Relaxed surfaces of Li2B3C3 (P63/mcm)

Miller indices refer to the conventional cell with roughly a = 4.7 Å, c = 7.1 Å. A slab's termination, or an adsorbate's site, needn't be the most stable one. Unless it was free, the lattice is the bulk crystal's, which may come from another functional.

A (0001) slab (12 B, 12 C and 8 Li atoms), relaxed in PBEsol:
32
Lattice="4.6859 0 0 -2.3429 4.0581 0 0 0 28.2022" pbc="T T F"
Li 0 2.705 7.336
B 3.141 0.013 8.799
B 0.783 1.331 8.799
C -0.782 1.369 8.801
C 1.548 2.697 8.801
B 3.104 2.714 8.799
C -0.766 4.05 8.801
Li 2.343 1.353 10.546
Li 0 2.705 10.552
B 1.545 0 12.334
C 3.107 0 12.335
B -0.772 1.338 12.334
C 0.789 1.368 12.335
C -1.553 2.691 12.335
B 1.57 2.72 12.334
Li 2.343 1.353 14.101
Li 0 2.705 14.101
C 1.579 0 15.867
B 3.141 0 15.868
B 0.772 1.338 15.868
C -0.79 1.367 15.867
B -1.571 2.72 15.868
C 1.554 2.691 15.867
Li 2.343 1.353 17.65
Li 0 2.705 17.656
C 3.109 0.008 19.402
B -0.761 1.344 19.404
C 0.795 1.362 19.402
B 1.559 2.727 19.404
C 3.124 2.689 19.402
B -0.799 4.045 19.404
Li 2.343 1.353 20.866

A (11-23) slab (42 B, 42 C and 28 Li atoms), relaxed in PBEsol:
112
Lattice="8.1162 0 0 4.0581 9.9702 0 0 0 25.6917" pbc="T T F"
B 1.353 2.678 7.144
B 6.763 2.678 7.145
C 8.116 2.379 7.306
B 4.058 2.879 7.401
C 2.682 2.729 7.581
C 5.435 2.73 7.582
Li 2.621 5.017 7.988
Li 5.495 5.017 7.988
C 5.428 7.28 8.151
C 10.805 7.28 8.151
B 4.058 6.782 8.403
C 8.116 7.35 8.396
B 6.765 6.809 8.534
B 9.468 6.809 8.534
B 8.116 1.397 8.644
Li 4.058 9.044 8.56
B 2.709 1.477 8.725
B 5.407 1.477 8.725
Li 6.778 9.076 8.702
Li 9.454 9.076 8.702
C 1.355 0.952 9.227
C 6.76 0.952 9.227
C 4.058 0.958 9.254
Li 1.362 3.291 9.632
Li 6.754 3.292 9.632
C 4.058 5.62 9.602
C 6.754 5.626 9.677
C 9.479 5.625 9.677
B 2.72 5.134 10.206
B 5.396 5.134 10.206
B 8.116 5.12 10.184
Li 5.438 7.506 10.432
Li 10.794 7.506 10.432
B 5.402 9.883 10.413
B 8.116 9.87 10.428
B 10.83 9.883 10.413
C 4.058 9.28 10.967
C 6.753 9.354 11.005
C 9.479 9.354 11.005
Li 2.714 1.677 11.218
Li 5.402 1.677 11.218
C 2.69 4.018 11.309
C 5.426 4.018 11.309
C 8.116 4.015 11.289
B 4.058 3.485 11.86
B 6.776 3.466 11.887
B 9.457 3.467 11.887
Li 6.775 5.86 12.032
Li 9.457 5.86 12.032
B 4.058 8.231 12.109
B 6.786 8.279 12.115
B 9.446 8.279 12.115
C 5.428 7.697 12.691
C 8.116 7.68 12.721
C 10.804 7.697 12.691
Li 1.347 0.06 12.846
Li 6.769 0.06 12.846
C 1.37 2.393 13.001
C 4.058 2.41 12.971
C 6.746 2.393 13.001
B 2.728 1.811 13.577
B 5.388 1.811 13.577
B 8.116 1.859 13.583
Li 2.717 4.23 13.66
Li 5.399 4.23 13.66
B 2.717 6.623 13.804
B 5.399 6.623 13.804
B 8.116 6.604 13.832
C 4.058 6.075 14.403
C 6.748 6.072 14.383
C 9.484 6.072 14.383
Li 6.772 8.413 14.474
Li 9.46 8.413 14.474
C 2.695 0.736 14.687
C 5.421 0.736 14.687
C 8.116 0.809 14.725
B 1.344 0.207 15.278
B 4.058 0.22 15.264
B 6.772 0.207 15.278
Li 1.38 2.584 15.26
Li 6.736 2.584 15.26
B 4.058 4.97 15.507
B 6.779 4.956 15.486
B 9.454 4.956 15.486
C 2.696 4.465 16.015
C 5.421 4.464 16.015
C 8.116 4.47 16.09
Li 5.42 6.798 16.06
Li 10.812 6.798 16.06
C 8.116 9.131 16.438
C 5.414 9.138 16.465
C 10.819 9.138 16.465
Li 2.72 1.014 16.99
Li 5.396 1.014 16.99
B 6.767 8.613 16.967
B 9.466 8.613 16.967
B 4.058 8.693 17.048
Li 8.116 1.046 17.131
B 2.707 3.281 17.158
B 5.41 3.28 17.158
C 4.058 2.74 17.295
B 8.116 3.308 17.289
C 1.37 2.81 17.541
C 6.747 2.81 17.54
Li 6.68 5.072 17.704
Li 9.553 5.073 17.704
C 6.74 7.36 18.11
C 9.493 7.36 18.111
B 8.116 7.211 18.291
C 4.058 7.711 18.386
B 5.411 7.412 18.547
B 10.821 7.412 18.547

A (11-21) slab (30 B, 30 C and 20 Li atoms), relaxed in PBEsol:
80
Lattice="8.1162 0 0 4.0581 7.4492 0 0 0 25.1801" pbc="T T F"
Li 2.428 2.977 6.839
C 1.392 1.122 7.575
C 6.679 1.07 7.622
C 4.032 2.085 7.742
B 8.104 0.92 8.025
B 2.761 1.266 8.043
B 5.321 1.318 8.013
B 4.073 3.514 8.294
Li 5.495 6.535 8.361
Li 10.79 6.495 8.401
B 6.725 4.459 8.532
B 9.489 4.469 8.546
C 2.73 4.185 8.738
C 5.377 4.19 8.791
C 8.105 4.473 8.949
Li 6.819 2.385 9.395
Li 9.374 2.351 9.431
C 2.662 0.57 9.546
C 5.482 0.577 9.512
C 8.129 0.425 9.563
B 4.076 0.39 10.187
B 1.352 0.271 10.279
B 6.785 0.279 10.28
B 2.699 3.957 10.423
B 5.398 3.98 10.426
B 8.105 4.007 10.52
Li 6.819 5.966 10.567
Li 9.411 5.975 10.575
C 4.047 3.753 11.144
C 6.74 3.815 11.184
C 9.475 3.807 11.175
Li 2.724 1.816 11.517
Li 5.406 1.83 11.508
C 8.124 7.359 11.704
C 5.432 7.314 11.782
C 10.817 7.321 11.779
B 4.067 7.123 12.506
B 6.793 7.124 12.499
B 9.459 7.125 12.498
Li 5.389 5.239 12.592
Li 10.843 5.238 12.588
B 4.049 3.353 12.674
B 6.773 3.352 12.682
B 9.439 3.353 12.681
C 2.684 3.163 13.398
C 5.415 3.156 13.401
C 8.109 3.118 13.476
Li 1.334 1.211 13.663
Li 6.769 1.198 13.672
C 4.069 6.724 14.036
C 6.757 6.67 14.006
C 9.493 6.662 13.996
Li 6.821 4.502 14.605
Li 9.413 4.51 14.613
B 8.128 6.47 14.66
B 5.417 6.52 14.757
B 10.835 6.497 14.755
B 5.39 2.748 14.9
B 2.706 2.757 14.901
B 8.098 2.638 14.994
C 1.396 2.458 15.634
C 4.046 2.602 15.617
Li 2.8 0.676 15.75
C 6.693 2.45 15.668
Li 5.355 0.642 15.785
C 8.127 6.003 16.232
C 5.386 6.292 16.442
C 10.856 6.287 16.389
B 6.744 6.008 16.634
B 9.507 6.018 16.648
Li 2.621 3.942 16.819
Li 5.442 3.982 16.779
B 4.043 6.963 16.887
B 1.297 1.762 17.137
B 6.853 1.71 17.167
B 4.07 2.108 17.156
C 8.142 0.943 17.438
C 2.666 1.906 17.605
C 5.495 1.958 17.559
Li 1.63 0.051 18.341

A (11-23) slab (42 B, 42 C and 28 Li atoms), relaxed in PBEsol with the first 40 atoms held:
112
Lattice="8.1162 0 0 4.0581 9.9702 0 0 0 25.5594" pbc="T T F"
C 6.748 9.333 11.04
C 9.484 9.333 11.04
C 4.058 9.315 11.058
Li 2.705 1.712 11.184
Li 5.411 1.712 11.184
C 2.69 4.06 11.329
C 5.426 4.06 11.329
C 8.116 4.079 11.31
B 4.058 3.528 11.864
B 6.778 3.51 11.883
B 9.454 3.51 11.883
Li 6.763 5.871 12.015
Li 9.469 5.871 12.015
B 6.778 8.232 12.147
B 9.454 8.232 12.147
B 4.058 8.213 12.166
C 5.426 7.681 12.701
C 8.116 7.663 12.72
C 10.806 7.681 12.701
Li 1.353 0.06 12.846
Li 6.763 0.06 12.846
C 1.368 2.409 12.99
C 4.058 2.427 12.972
C 6.748 2.409 12.99
B 2.72 1.858 13.544
B 5.396 1.858 13.544
B 8.116 1.876 13.526
Li 2.705 4.219 13.677
Li 5.411 4.219 13.677
B 2.72 6.58 13.809
B 5.396 6.58 13.809
B 8.116 6.562 13.827
C 4.058 6.011 14.381
C 6.748 6.03 14.363
C 9.484 6.03 14.363
Li 6.763 8.378 14.508
Li 9.469 8.378 14.508
C 8.116 0.775 14.634
C 2.69 0.757 14.652
C 5.426 0.757 14.652
Li 10.91 9.64 7.046
B 1.336 2.501 7.106
B 6.757 2.547 7.088
C 8.096 2.109 7.154
B 4.038 2.838 7.397
C 5.428 2.655 7.541
C 2.651 2.688 7.573
Li 2.62 5.077 7.953
Li 5.459 5.053 7.983
C 10.823 7.551 8.034
C 5.427 7.272 8.229
B 4.019 6.859 8.414
C 8.145 7.311 8.407
B 6.781 6.816 8.547
B 9.537 6.883 8.489
B 8.12 1.31 8.633
B 5.404 1.417 8.722
B 2.706 1.452 8.753
Li 6.792 9.055 8.813
Li 4.132 8.998 8.9
Li 9.403 9.018 8.906
C 6.76 0.882 9.216
C 1.354 0.937 9.268
C 4.055 0.94 9.289
Li 1.39 3.34 9.643
C 4.064 5.658 9.576
C 9.475 5.677 9.62
Li 6.75 3.314 9.651
C 6.746 5.608 9.664
B 5.382 5.136 10.19
B 8.128 5.143 10.163
B 2.718 5.187 10.195
Li 10.806 7.492 10.435
Li 5.443 7.477 10.485
B 5.405 9.888 10.491
B 8.113 9.857 10.492
B 10.828 9.865 10.471
B 1.337 0.192 15.22
B 4.058 0.227 15.217
B 6.78 0.191 15.219
Li 1.355 2.541 15.291
Li 6.762 2.541 15.294
B 4.058 4.905 15.526
B 6.773 4.951 15.488
B 9.46 4.952 15.489
C 2.677 4.429 16.039
C 5.44 4.429 16.039
Li 5.403 6.783 16.043
Li 10.829 6.784 16.041
C 8.116 4.496 16.079
C 5.422 9.101 16.375
C 8.116 9.094 16.354
C 10.811 9.1 16.375
B 6.766 8.583 16.894
B 9.467 8.583 16.894
Li 2.701 0.934 16.994
Li 5.416 0.932 16.995
B 4.058 8.741 16.994
B 2.764 3.239 17.217
B 5.355 3.24 17.217
B 8.117 3.384 17.285
C 4.059 2.551 17.394
C 1.385 3.029 17.567
C 6.734 3.03 17.568
Li 6.648 5.182 17.713
Li 9.585 5.182 17.714
C 6.738 7.393 18.103
C 9.495 7.394 18.104
B 8.116 7.269 18.302
C 4.058 7.828 18.389
B 5.409 7.508 18.539
B 10.824 7.509 18.539

A (11-22) slab (36 B, 36 C and 24 Li atoms), relaxed in PBEsol:
96
Lattice="8.1162 0 0 0 8.4828 0 0 0 24.5052" pbc="T T F"
B 1.336 3.605 7.039
B 6.78 3.605 7.039
B 4.058 3.584 7.163
C 2.676 7.859 7.227
C 5.44 7.859 7.227
Li 1.398 1.253 7.258
Li 6.718 1.253 7.258
C 0 3.272 7.298
C 0 8.164 7.32
C 2.683 3.494 7.389
C 5.433 3.494 7.389
Li 2.652 5.727 7.582
Li 5.464 5.727 7.582
B 1.313 7.578 7.635
B 4.058 7.564 7.587
B 6.803 7.578 7.635
B 0 2.519 8.843
B 2.713 2.624 8.877
B 5.403 2.624 8.877
C 4.058 6.705 9.016
C 1.375 6.722 9.052
C 6.742 6.722 9.052
Li 2.706 0.267 9.33
Li 5.41 0.267 9.33
C 1.364 2.226 9.456
C 4.058 2.241 9.492
C 6.752 2.226 9.456
Li 1.337 4.502 9.581
Li 6.779 4.502 9.581
B 0 6.38 9.661
B 2.718 6.363 9.699
B 5.398 6.363 9.699
B 1.335 1.415 10.816
B 4.058 1.403 10.834
B 6.781 1.415 10.816
C 2.691 5.542 11.03
C 5.425 5.542 11.03
C 0 5.55 10.998
Li 1.344 7.524 11.28
Li 6.772 7.524 11.28
Li 2.743 3.285 11.377
Li 5.374 3.285 11.377
C 0 0.989 11.503
C 2.692 0.999 11.478
C 5.424 0.999 11.478
B 1.338 5.143 11.707
B 6.778 5.143 11.707
B 4.058 5.15 11.68
B 0 0.167 12.825
B 2.72 0.175 12.798
B 5.396 0.175 12.798
C 1.366 4.318 13.028
C 4.058 4.329 13.003
C 6.75 4.318 13.028
Li 1.315 2.033 13.129
Li 6.801 2.033 13.129
Li 2.714 6.277 13.226
Li 5.402 6.277 13.226
C 4.058 8.25 13.507
C 1.367 8.258 13.475
C 6.749 8.258 13.475
B 0 3.914 13.671
B 2.723 3.903 13.689
B 5.393 3.903 13.689
B 1.34 7.437 14.806
B 4.058 7.421 14.844
B 6.777 7.437 14.806
Li 2.721 0.815 14.924
Li 5.395 0.815 14.924
C 0 3.076 15.013
C 2.694 3.091 15.049
C 5.422 3.091 15.049
Li 1.352 5.05 15.175
Li 6.764 5.05 15.175
C 0 7.096 15.489
C 2.684 7.078 15.453
C 5.433 7.078 15.453
B 1.345 2.694 15.628
B 6.771 2.694 15.628
B 4.058 2.799 15.662
B 0 6.237 16.918
B 2.745 6.223 16.87
B 5.371 6.223 16.87
Li 1.406 8.073 16.923
Li 6.711 8.073 16.923
C 1.375 1.824 17.116
C 6.741 1.824 17.116
C 4.058 2.046 17.208
Li 2.66 4.064 17.248
Li 5.456 4.064 17.248
C 4.058 5.636 17.185
B 0 1.733 17.342
C 1.382 5.942 17.278
C 6.734 5.942 17.278
B 2.722 1.713 17.466
B 5.394 1.713 17.466

A (21-30) slab (42 B, 42 C and 28 Li atoms), relaxed in PBEsol:
112
Lattice="7.0711 0 0 0 12.3976 0 0 0 24.7626" pbc="T T F"
B 5.303 8.977 7.473
C 5.303 10.389 7.463
Li 0.242 1.72 7.649
Li 3.293 1.72 7.649
C 5.303 11.757 7.675
C 1.768 6.035 7.831
B 5.303 6.15 7.789
C 5.303 7.57 7.891
B 1.768 7.422 8.05
Li 0.361 11.376 7.96
Li 3.175 11.376 7.96
C 1.768 3.235 8.308
B 5.303 3.376 8.288
C 5.303 4.821 8.39
B 5.303 0.551 8.531
B 1.768 4.711 8.509
B 1.768 8.983 8.51
C 1.768 0.521 8.575
C 5.303 2.044 8.833
B 1.768 1.966 9.088
B 5.303 10.282 9.124
Li 0.083 6.256 9.152
Li 3.452 6.256 9.152
C 1.768 10.298 9.154
B 5.303 7.696 9.542
C 5.303 11.751 9.545
B 1.768 11.822 9.624
Li 0.117 3.566 9.706
Li 3.418 3.566 9.706
C 1.768 7.687 9.667
C 1.768 5.047 10.139
B 5.303 5.038 10.067
C 5.303 9.132 10.087
B 1.768 9.183 10.235
B 5.303 2.351 10.519
C 5.303 6.511 10.498
C 1.768 2.389 10.686
B 1.768 6.49 10.667
Li 3.541 10.646 10.688
Li 7.065 10.646 10.688
C 5.303 3.813 10.986
B 5.303 12.138 11.088
B 1.768 3.856 11.151
Li 3.563 7.98 11.178
Li 7.044 7.98 11.178
C 1.768 12.068 11.18
B 1.768 1.146 11.637
C 5.303 1.196 11.554
B 5.303 9.45 11.615
C 1.768 9.449 11.727
B 5.303 6.782 12.045
Li 0.002 2.639 12.131
Li 3.534 2.639 12.131
C 5.303 10.934 12.066
C 1.768 6.812 12.182
B 1.768 10.92 12.224
B 5.303 4.134 12.538
Li 3.537 0.018 12.631
Li 7.069 0.018 12.631
C 5.303 8.242 12.58
C 1.768 4.12 12.697
B 1.768 8.273 12.717
C 5.303 5.606 13.036
B 5.303 1.511 13.126
B 1.768 5.604 13.147
C 1.768 1.461 13.208
C 5.303 2.986 13.583
Li 0.027 7.075 13.585
Li 3.508 7.075 13.585
B 5.303 11.199 13.611
B 1.768 2.916 13.675
C 1.768 11.241 13.776
C 5.303 0.267 14.076
Li 0.006 4.408 14.074
Li 3.53 4.408 14.074
B 5.303 8.564 14.096
B 1.768 0.305 14.244
C 1.768 8.543 14.265
B 5.303 5.872 14.528
C 5.303 10.007 14.624
C 1.768 5.923 14.676
B 1.768 10.016 14.696
B 5.303 3.232 15.138
C 5.303 7.367 15.096
Li 3.653 11.488 15.056
Li 6.954 11.488 15.056
C 1.768 3.304 15.217
B 1.768 7.358 15.221
B 1.768 4.772 15.639
C 5.303 4.757 15.609
Li 3.619 8.799 15.611
Li 6.988 8.799 15.611
B 5.303 0.691 15.675
C 1.768 0.613 15.929
B 1.768 2.105 16.232
C 5.303 2.135 16.187
B 5.303 6.071 16.252
B 5.303 10.343 16.253
C 1.768 10.233 16.372
B 1.768 11.678 16.475
C 5.303 11.819 16.454
B 5.303 7.632 16.713
Li 3.896 3.678 16.803
Li 6.71 3.678 16.803
C 1.768 7.484 16.871
C 5.303 9.019 16.931
B 1.768 8.904 16.974
Li 3.778 0.937 17.113
Li 6.829 0.937 17.113
C 1.768 3.297 17.087
C 1.768 4.665 17.3
B 1.768 6.077 17.29
